Relaxed structures: Pnma Cr3C2(100) on Pm-3m Sr3SnO(100)

4 cells of Cr3C2(100) on 5 of Sr3SnO(100), with [001] along [012]; the film is strained by +2.8% and +0.8% in the plane and −1.3% along its normal. The learned potential PET-MAD placed the film on the substrate, for up to three pairs of terminations. DFT then relaxed up to 6 Å on each side of the interface, with the rest of the substrate held and the rest of the film rigid, and the same atoms of each slab alone.

The interface (C64Cr96O15Sn15Sr45), relaxed in r2SCAN+rVV10:
235
Lattice="5.1311 10.2621 0 -10.2621 5.1311 0 0 0 38.4" pbc="T T F"
Sr -2.57 2.565 6.636
Sr -7.702 7.697 6.636
Sr -2.57 7.697 6.636
Sr 2.561 7.696 6.636
Sr -2.57 12.827 6.636
Sn -5.136 5.132 6.995
Sn -0.005 5.132 6.995
Sn -5.136 10.263 6.995
Sn -0.005 10.263 6.995
Sn 5.126 10.263 6.995
O -2.569 2.564 9.343
O -7.7 7.695 9.343
O -2.569 7.695 9.343
O 2.562 7.695 9.343
O -2.569 12.826 9.343
Sr -5.134 2.568 9.379
Sr -0.003 2.568 9.379
Sr -7.699 5.132 9.376
Sr -2.568 5.132 9.376
Sr 2.563 5.132 9.376
Sr -5.134 7.699 9.379
Sr -0.003 7.699 9.379
Sr -2.568 10.263 9.376
Sr 2.563 10.263 9.376
Sr -5.134 12.83 9.379
Sn 0 0 11.977
Sr -2.566 2.565 11.977
Sn -5.131 5.131 11.977
Sn 0 5.131 11.977
Sr -7.697 7.697 11.977
Sr -2.566 7.697 11.977
Sr 2.566 7.697 11.977
Sn -5.131 10.262 11.977
Sn 0 10.262 11.977
Sr -2.565 12.828 11.977
Sr -5.131 2.565 14.543
O -2.566 2.565 14.543
Sr 0 2.565 14.543
Sr -7.697 5.131 14.543
Sr -2.566 5.131 14.543
Sr 2.566 5.131 14.543
O -7.697 7.697 14.543
Sr -5.131 7.697 14.543
O -2.566 7.697 14.543
Sr 0 7.697 14.543
O 2.566 7.697 14.543
Sr -2.565 10.262 14.543
Sr 2.566 10.262 14.543
Sr -5.131 12.828 14.543
O -2.565 12.828 14.543
Sn -0.009 0.044 16.999
Sr 2.412 7.724 17.038
Sr -2.534 12.729 17.028
Sr -2.45 2.675 17.083
Sr -7.7 7.764 17.135
Sn -5.145 10.229 17.073
Sn 0.015 10.296 17.102
Sn -5.087 5.053 17.172
Sn -0.021 5.157 17.229
Sr -2.623 7.56 17.303
O 2.618 7.889 19.35
Sr -5.177 12.894 19.34
O -7.644 7.621 19.444
O -2.637 12.738 19.382
Sr -7.893 5.082 19.546
Sr 2.763 10.402 19.566
Sr -0.268 12.728 19.641
Sr -7.503 10.495 19.731
Sr -2.961 10.165 19.8
Sr 0.099 7.984 19.877
O -2.645 7.553 19.957
Sr -5.366 7.291 20.113
Sr -2.431 4.979 20.22
Sr 0.427 2.913 20.277
O -2.081 2.489 20.419
Cr -2.536 7.634 21.881
C -1.493 9.531 21.931
C -6.578 12.18 22.127
Cr 3.081 8.993 22.22
Cr 0.397 10.326 22.216
Cr -2.117 2.246 22.276
C -4.015 10.984 22.265
Cr -2.062 11.66 22.282
Cr -4.704 12.949 22.298
C 1.111 8.425 22.357
Cr -4.735 3.557 22.601
C 0.802 4.549 22.648
Cr -7.019 4.643 22.629
Cr -9.66 5.899 22.59
C -1.716 6.083 22.696
Cr 0.2 6.356 22.65
C -4.218 7.335 22.728
C -6.866 8.461 22.691
Cr -5.047 9.101 22.699
Cr -7.609 10.215 22.738
C 2.276 10.795 22.802
C -0.273 12.031 22.945
C -2.863 13.316 22.994
C -5.453 14.589 23.044
C -0.454 2.201 23.347
Cr -2.882 9.625 23.315
C -2.968 3.565 23.425
Cr -1 4.295 23.382
Cr -3.493 5.657 23.373
Cr -6.051 6.869 23.418
Cr -8.655 8.05 23.393
Cr -0.644 8.441 23.352
C -8.013 6.051 23.526
Cr 2.163 7.156 23.456
Cr -5.647 11.094 23.483
C -5.441 4.927 23.669
Cr 3.751 10.728 24.106
Cr 1.297 11.95 24.111
Cr -1.282 13.18 24.233
Cr -3.828 14.495 24.223
Cr 1.577 9.414 24.251
Cr -3.506 11.91 24.3
Cr -0.929 10.675 24.359
Cr -6.106 13.294 24.373
C -4.607 9.759 24.749
Cr 1.072 5.131 24.766
Cr -1.448 6.43 24.786
C 0.48 7.158 24.768
Cr -4.05 7.768 24.797
C -2.045 8.502 24.821
Cr -6.613 9.005 24.792
C -7.24 10.962 24.842
Cr -1.697 2.827 25.138
Cr -4.239 4.154 25.217
Cr -6.789 5.405 25.235
Cr -9.363 6.664 25.208
C -0.794 4.613 25.399
C -3.324 5.953 25.408
C -5.898 7.211 25.432
C -8.484 8.45 25.402
C 3.07 9.203 25.622
C 0.549 10.452 25.627
C -2.032 11.724 25.646
C -4.589 13.015 25.633
Cr 2.154 7.316 25.931
Cr -0.384 8.596 25.922
Cr -2.957 9.889 25.922
Cr -5.521 11.165 25.934
Cr 2.397 11.003 26.174
Cr -0.141 12.276 26.183
Cr -2.726 13.55 26.192
Cr -5.312 14.853 26.182
C -0.758 1.483 26.25
C -3.32 2.746 26.252
C -5.887 4.009 26.277
C -8.465 5.305 26.274
Cr 0.28 3.538 26.817
Cr -2.286 4.821 26.817
Cr -4.851 6.103 26.817
Cr -7.417 7.386 26.817
Cr 0.002 6.185 26.936
Cr -2.564 7.467 26.936
Cr -5.129 8.75 26.936
Cr -7.695 10.033 26.936
C 1.018 8.224 27.492
C -1.547 9.506 27.492
C -4.113 10.789 27.492
C -6.678 12.072 27.492
Cr 3 8.982 27.58
Cr 0.435 10.265 27.58
Cr -2.131 11.547 27.58
Cr -4.697 12.83 27.58
Cr -1.907 2.371 27.819
Cr -4.473 3.654 27.819
Cr -7.038 4.936 27.819
Cr -9.604 6.219 27.819
C 2.315 10.814 28.143
C -0.25 12.097 28.143
C -2.816 13.38 28.143
C -5.381 14.663 28.143
C 1.065 5.101 28.354
C -1.501 6.383 28.354
C -4.066 7.666 28.354
C -6.632 8.949 28.354
Cr 1.952 6.882 28.618
Cr -0.614 8.165 28.618
Cr -3.18 9.447 28.618
Cr -5.745 10.73 28.618
C -0.214 2.546 28.844
C -2.78 3.829 28.844
Cr -0.823 4.537 28.839
C -5.345 5.112 28.844
Cr -3.389 5.819 28.839
C -7.91 6.394 28.844
Cr -5.954 7.102 28.839
Cr -8.52 8.385 28.839
Cr 3.855 10.691 29.516
Cr 1.289 11.973 29.516
Cr -1.276 13.256 29.516
Cr -3.842 14.539 29.516
Cr 1.607 9.401 29.626
Cr -0.958 10.684 29.626
Cr -3.524 11.966 29.626
Cr -6.089 13.249 29.626
C 0.5 7.187 30.331
C -2.066 8.47 30.331
C -4.631 9.752 30.331
C -7.197 11.035 30.331
Cr -1.675 2.832 30.392
Cr -4.24 4.115 30.392
Cr 1.108 5.196 30.373
Cr -6.806 5.398 30.392
Cr -1.458 6.479 30.373
Cr -9.371 6.681 30.392
Cr -4.023 7.762 30.373
Cr -6.589 9.044 30.373
C 3.137 9.247 30.903
C 0.571 10.53 30.903
C -1.994 11.813 30.903
C -4.56 13.096 30.903
C -0.78 4.629 30.964
C -3.346 5.911 30.964
C -5.911 7.194 30.964
Cr 2.256 7.49 31.017
C -8.477 8.477 30.964
Cr -0.31 8.773 31.017
Cr -2.876 10.055 31.017
Cr -5.441 11.338 31.017
C -0.771 1.433 31.456
C -3.337 2.716 31.456
C -5.902 3.999 31.456
C -8.468 5.282 31.456
Cr 2.42 11.021 31.492
Cr -0.145 12.303 31.492
Cr -2.711 13.586 31.492
Cr -5.277 14.869 31.492
Cr 0.088 3.159 31.9
Cr -2.478 4.442 31.9
Cr -5.043 5.725 31.9
Cr -7.609 7.008 31.9
